Relaxed crystal structures

Y(SeH)Se (P21/m), relaxed in r2SCAN:
{"group": "P2_1/m", "cell": {"a": 5.651, "b": 4.335, "c": 7.569, "beta": 109.08}, "sites": [["Y", "2e", 0.1699, 0.25, 0.3193], ["H", "2e", 0.4977, 0.25, 0.9219], ["Se", "2e", 0.719, 0.25, 0.4218], ["Se", "2e", 0.7633, 0.25, 0.939]]}

CsYSe2 (P63/mmc), relaxed in r2SCAN:
{"group": "P6_3/mmc", "cell": {"a": 4.242, "c": 16.7}, "sites": [["Y", "2a", 0, 0, 0], ["Cs", "2d", "1/3", "2/3", 0.75], ["Se", "4f", "1/3", "2/3", 0.0929]]}

CsLaSe2 (R-3m), relaxed in r2SCAN:
{"group": "R-3m", "cell": {"a": 4.487, "c": 25.122}, "sites": [["Cs", "3a", 0, 0, 0], ["La", "3b", 0, 0, 0.5], ["Se", "6c", 0, 0, 0.2305]]}

CsRbSe2 (Imm2), relaxed in r2SCAN:
{"group": "Imm2", "cell": {"a": 7.445, "b": 5.296, "c": 9.33}, "sites": [["Cs", "2b", 0, 0.5, 0.236], ["Rb", "2b", 0, 0.5, 0.7914], ["Se", "4c", 0.1612, 0, 0.0069]]}

FrCsSe2 (Imm2), relaxed in r2SCAN:
{"group": "Imm2", "cell": {"a": 7.743, "b": 5.446, "c": 9.54}, "sites": [["Cs", "2b", 0, 0.5, 0.224], ["Fr", "2b", 0, 0.5, 0.7685], ["Se", "4c", 0.1548, 0, -0.0002]]}

FrCsSe2 (I-4m2), relaxed in r2SCAN:
{"group": "I-4m2", "cell": {"a": 6.879, "c": 9.893}, "sites": [["Cs", "2c", 0, 0.5, 0.25], ["Fr", "2d", 0, 0.5, 0.75], ["Se", "4e", 0, 0, 0.1214]]}

FrCsSe2 (R3m), relaxed in r2SCAN:
{"group": "R3m", "cell": {"a": 6.26, "c": 17.216}, "sites": [["Cs", "3a", 0, 0, 0.27], ["Fr", "3a", 0, 0, 0.7249], ["Se", "3a", 0, 0, 0.0699], ["Se", "3a", 0, 0, 0.9312]]}

FrCsSe2 (P-62m), relaxed in r2SCAN:
{"group": "P-62m", "cell": {"a": 9.874, "c": 6.619}, "sites": [["Cs", "3f", 0.3098, 0, 0], ["Fr", "3g", 0.6433, 0, 0.5], ["Se", "2e", 0, 0, 0.3185], ["Se", "4h", "1/3", "2/3", 0.1818]]}

FrCsSe2 (P63/mmc), relaxed in r2SCAN:
{"group": "P6_3/mmc", "cell": {"a": 5.904, "c": 11.959}, "sites": [["Fr", "2a", 0, 0, 0], ["Cs", "2c", "1/3", "2/3", 0.25], ["Se", "4f", "1/3", "2/3", 0.6493]]}
